Relaxed point defects in CaBiPd6 (P4/mmm)

Each is one defect in a periodic cell, named by the atoms that it adds and removes. Nearby atoms may have rearranged, and its site needn't be the most stable one. Unless it was free, the lattice is the bulk crystal's, which may come from another functional.

One interstitial H atom (Bi2Ca2HPd12), relaxed in r2SCAN with the lattice free:
17
Lattice="4.1071 0.0021 0.0013 0.0021 4.1071 -0.0013 0.0051 -0.0051 16.4441" pbc="T T T"
Pd 0.072 2.035 0.011
Pd 2.076 4.038 0.011
Ca 0.015 4.095 2.038
Pd 2.068 2.042 2.131
Pd 0.027 2.032 4.152
Pd 2.079 4.084 4.152
Bi 0.024 4.086 6.069
Pd 2.082 2.028 6.235
Pd 0.029 2.029 8.195
Pd 2.081 4.082 8.195
Pd 2.083 2.027 10.163
Bi 0.029 4.081 10.292
Pd 0.03 2.03 12.227
Pd 2.08 4.08 12.227
Pd 2.069 2.041 14.2
Ca 0.031 4.079 14.38
H 2.599 1.511 15.799
